Relaxed surfaces of MgSnO3 (R-3)

Miller indices refer to the conventional cell with roughly a = 5.3 Å, c = 14.0 Å. A slab's termination, or an adsorbate's site, needn't be the most stable one. Unless it was free, the lattice is the bulk crystal's, which may come from another functional.

A (01-12) slab (6 Mg, 18 O and 6 Sn atoms), relaxed in r2SCAN:
30
Lattice="5.2654 0 0 0 5.5981 0 0 0 24.3183" pbc="T T F"
O 4.527 3.285 7.176
O 3.515 0.468 7.256
Sn 5.188 1.493 7.617
Mg 2.814 4.145 7.591
O 1.068 5.494 8.195
O 1.625 2.601 8.266
Sn 2.632 1.023 9.085
Mg 0.026 3.928 9.09
O 4.453 1.847 9.525
O 3.398 4.666 9.526
O 1.85 0.883 10.964
O 0.817 3.714 11.012
Mg 5.264 1.699 11.361
Sn 2.634 4.542 11.389
O 4.209 0.134 12.163
O 3.689 2.988 12.156
Sn 5.264 4.178 12.929
Mg 2.635 1.423 12.958
O 1.816 5.006 13.307
O 0.783 2.239 13.355
O 3.445 1.275 14.793
O 4.501 4.054 14.793
Sn 0.001 2.099 15.233
Mg 2.607 4.792 15.228
O 1.008 0.521 16.052
O 1.564 3.226 16.124
Sn 2.711 1.629 16.702
Mg 5.084 4.575 16.727
O 4.384 2.654 17.062
O 3.371 5.435 17.143

A (21-37) slab (16 Mg, 48 O and 16 Sn atoms), relaxed in r2SCAN:
80
Lattice="9.316 0 0 -1.1 9.2509 0 0 0 24.7857" pbc="T T F"
O -0.511 4.715 7.188
O 1.082 7.355 7.26
Mg 0.545 9.198 7.417
O 8.021 8.605 7.48
O 6.483 6.434 7.555
Sn -0.763 6.617 7.611
Sn 6.01 8.384 7.977
O 4.095 7.876 8.29
O 7.097 1.046 8.395
Mg 2.491 6.63 8.417
O 2.794 0.885 8.578
O 4.488 3.262 8.602
Mg 5.649 4.904 8.654
O 0.596 2.319 8.88
Sn 2.629 2.89 9.118
Sn -0.239 4.127 9.072
O 1.835 4.772 9.12
Mg 5.855 2.052 9.58
O 7.099 3.836 9.551
O -0.497 6.209 9.599
Mg 8.651 0.891 9.767
O 4.516 5.832 9.981
O 6.365 8.149 10.002
O 2.255 7.451 10.247
Sn 4.369 7.859 10.407
Sn 2.789 0.138 10.481
O 4.839 0.542 10.63
O -0.307 9.059 10.781
O 2.627 2.18 11.011
Mg 1.208 5.859 11.047
Mg 7.752 7.172 11.07
O 7.52 1.722 11.2
O 0.023 4.069 11.205
O 5.295 3.289 11.578
Sn 7.356 3.762 11.655
Sn 4.618 5.166 11.873
O 6.678 5.661 11.96
O 2.628 4.874 12.205
Mg 4.254 1.766 12.396
Mg 1.374 3.073 12.389
O 0.079 6.847 12.432
O 4.449 7.242 12.353
O 1.9 9.216 12.581
O 7.166 8.428 12.826
Sn -0.09 8.924 12.913
Sn 7.588 1.076 13.13
O 0.333 1.55 13.208
O 5.605 0.769 13.581
O 7.424 3.116 13.585
Mg 6.092 6.917 13.716
Mg 3.32 8.23 13.739
O 3.001 2.658 13.775
O 4.835 5.03 14.004
O 0.789 4.297 14.156
Sn 2.839 4.701 14.305
Sn 0.159 6.23 14.379
O 2.273 6.638 14.539
O 7.479 5.941 14.784
O 0.012 8.257 14.805
Mg 6.293 3.948 15.018
O 7.845 1.002 15.235
Mg -0.227 2.786 15.205
O 5.025 7.88 15.186
O 3.793 0.066 15.666
Sn 5.867 0.712 15.714
Sn 2.999 1.948 15.667
O 5.032 2.52 15.905
Mg 8.194 9.185 16.132
O 1.14 1.577 16.184
O 2.834 3.954 16.207
O 7.847 3.792 16.39
Mg 2.037 7.459 16.369
O 0.433 6.213 16.495
Sn 7.834 5.706 16.808
Sn 5.291 7.473 17.175
O 7.361 7.655 17.231
O 5.823 5.484 17.306
Mg 3.983 4.891 17.369
O 3.446 6.734 17.526
O 6.139 0.123 17.597

A (11-20) slab (8 Mg, 24 O and 8 Sn atoms), relaxed in r2SCAN:
40
Lattice="5.5981 0 0 0.6456 7.6581 0 0 0 24.3213" pbc="T T F"
O 5.677 1.793 7.181
O 4.126 4.6 7.487
O 2.667 6.859 7.479
Mg 1.546 0.997 8.174
Sn 4.358 2.734 8.18
Sn 2.256 5.068 8.204
Mg 4.539 6.592 8.295
O 2.274 3.082 8.725
O 3.686 0.836 9.004
O 0.585 5.745 9.197
O 3.304 5.724 9.899
O 0.904 0.757 10.097
O 5.054 3.058 10.07
Sn 4.546 1.15 10.831
Mg 1.457 2.725 10.778
Mg 4.855 4.903 10.895
Sn 1.709 6.538 10.852
O 1.249 4.608 11.633
O 5.348 6.912 11.573
O 2.994 1.932 11.868
O 5.726 1.897 12.453
O 4.017 4.576 12.749
O 2.519 6.879 12.689
Mg 4.51 6.584 13.426
Mg 1.665 1.104 13.543
Sn 4.174 2.679 13.491
Sn 2.059 4.949 13.47
O 2.218 3.072 14.224
O 3.666 0.771 14.251
O 6.062 5.763 14.422
O 3.183 5.742 15.124
O 5.034 2.994 15.317
O 0.848 0.747 15.596
Mg 4.826 4.895 16.026
Sn 4.362 1.095 16.141
Mg 1.576 2.832 16.147
Sn 1.511 6.419 16.117
O 1.101 4.628 16.843
O 5.24 6.887 16.834
O 3.043 2.036 17.14

A (3-1-24) slab (14 Mg, 42 O and 14 Sn atoms), relaxed in r2SCAN:
70
Lattice="5.5981 0 0 -0.6456 13.021 0 0 0 26.03" pbc="T T F"
O 3.924 12.68 7.162
O 4.057 9.462 7.389
O 2.692 6.538 8.187
Mg 4.127 7.756 8.281
Sn 3.786 11.065 8.34
Sn 4.73 1.128 8.454
O -0.284 6.211 8.523
Mg 3.847 4.913 8.615
O 2.009 3.995 8.682
O 4.785 3.026 8.935
O 1.025 0.972 9.075
Sn 1.374 5.872 9.47
O 3.724 0.031 9.72
O -0.346 11.004 9.749
O 2.408 10.531 9.87
Mg 1.184 12.363 9.948
Sn 1.139 2.836 9.983
Mg 0.831 9.245 10.241
O 4.439 8.438 10.272
O 3.35 5.331 10.628
O 1.6 7.511 10.777
O 0.542 4.553 10.996
O 2.658 2.361 11.291
Sn 3.93 10.198 11.29
Mg 4.208 3.739 11.447
O 5.484 1.978 11.549
Mg 3.936 0.646 11.633
Sn 3.497 7.094 11.551
O 1.29 12.775 11.885
O 0.273 9.819 12.146
O 4.059 11.915 12.366
O 3.023 8.971 12.606
Sn 1.439 1.604 12.811
O 5.078 6.763 12.827
Mg 0.788 5.078 12.995
Mg 1.043 8.066 13.035
O 2.351 6.38 13.203
Sn 0.392 11.54 13.219
O 4.405 4.173 13.424
O 3.37 1.228 13.664
O 1.557 3.324 13.884
O 0.541 0.369 14.145
Mg 3.493 12.498 14.397
Sn 3.932 6.05 14.479
O 1.945 11.165 14.481
Mg 3.221 9.405 14.583
Sn 3.499 2.946 14.74
O 4.771 10.783 14.739
O 1.288 8.591 15.034
O 0.23 5.633 15.253
O 4.079 7.813 15.402
Mg 1 3.899 15.789
O 2.99 4.706 15.758
Sn 0.691 10.308 16.047
Mg 0.647 0.781 16.082
O 5.021 2.613 16.16
O 4.35 0.092 16.31
O 2.177 2.139 16.281
Sn 0.457 7.272 16.561
O 0.806 12.172 16.955
O 2.644 10.118 17.095
O -0.179 9.149 17.349
Mg 3.582 8.231 17.415
O 2.115 6.932 17.507
Sn 2.699 12.015 17.576
Sn 3.643 2.079 17.69
Mg 3.301 5.388 17.749
O 4.737 6.606 17.843
O 3.371 3.681 18.641
O 3.504 0.463 18.868

A (11-23) slab (10 Mg, 30 O and 10 Sn atoms), relaxed in r2SCAN:
50
Lattice="5.5981 0 0 2.4763 8.7774 0 0 0 25.4855" pbc="T T F"
Mg 6.779 6.107 7.685
O 4.931 6.5 7.754
O 3.256 0.728 8.034
O 0.675 1.272 8.044
O 3.975 3.358 7.98
Sn 2.223 2.528 8.131
Sn 4.211 8.254 8.328
O 6.812 4.315 8.414
O 2.325 7.434 8.364
Mg 4.644 4.862 9.041
Mg 4.697 1.766 9.214
O 2.456 2.48 10.172
O 3.228 5.529 10.36
Sn 2.115 7.344 10.39
O 4.056 8.179 10.353
O 5.322 3.391 10.538
O 6.124 6.061 10.467
Sn 1.635 4.275 10.571
O 4.416 0.362 10.794
Mg 2.397 0.927 11.45
Mg 4.58 6.607 11.737
O 2.547 7.218 12.435
O 0.79 1.516 12.63
Sn 5.162 3.25 12.563
O 1.479 4.168 12.598
Sn 4.849 0.243 12.923
O 3.623 1.977 12.856
O 5.41 8.102 12.887
O 4.342 5.052 13.05
Mg 2.31 5.663 13.748
Mg 2.016 2.566 14.036
O 5.596 3.131 14.691
O 4.689 0.102 14.948
Sn 5.255 7.995 14.914
O 6.364 6.21 15.018
O 2.834 4.092 15.133
Sn 4.774 4.927 15.095
O 3.662 6.742 15.126
O 1.957 1.013 15.313
Mg 5.315 1.727 16.271
Mg 2.245 7.409 16.445
O 4.564 4.836 17.121
O 5.676 7.955 17.071
Sn 2.678 4.016 17.157
Sn 2.191 0.964 17.355
O 3.738 2.221 17.442
O 0.438 0.135 17.506
O 1.157 2.765 17.452
O 1.959 5.77 17.731
Mg 5.708 6.163 17.8
